Relaxed surfaces of MgKAs (P4/nmm)

Miller indices refer to the conventional cell with roughly a = 4.5 Å, c = 7.5 Å. A slab's termination, or an adsorbate's site, needn't be the most stable one. Unless it was free, the lattice is the bulk crystal's, which may come from another functional.

A (001) slab (4 As, 4 K and 4 Mg atoms), relaxed in r2SCAN+rVV10:
12
Lattice="4.4534 0 0 0 4.4534 0 0 0 28.5298" pbc="T T F"
K 3.34 3.34 7.564
As 1.113 1.113 8.857
Mg 3.34 1.113 10.367
Mg 1.113 3.34 10.367
As 3.34 3.34 11.876
K 1.113 1.113 13.173
K 3.34 3.34 15.357
As 1.113 1.113 16.654
Mg 3.34 1.113 18.163
Mg 1.113 3.34 18.163
As 3.34 3.34 19.673
K 1.113 1.113 20.966

A (001) slab (6 As, 6 K and 6 Mg atoms), relaxed in r2SCAN+rVV10 with the first 6 atoms held:
18
Lattice="4.4534 0 0 0 4.4534 0 0 0 36.0655" pbc="T T F"
K 3.34 3.34 15.316
As 1.113 1.113 16.557
Mg 3.34 1.113 18.033
Mg 1.113 3.34 18.033
As 3.34 3.34 19.509
K 1.113 1.113 20.75
K 3.34 3.34 7.509
As 1.113 1.113 8.796
Mg 3.34 1.113 10.308
Mg 1.113 3.34 10.308
As 3.34 3.34 11.818
K 1.113 1.113 13.103
K 3.34 3.34 22.962
As 1.113 1.113 24.248
Mg 3.34 1.113 25.758
Mg 1.113 3.34 25.758
As 3.34 3.34 27.27
K 1.113 1.113 28.557
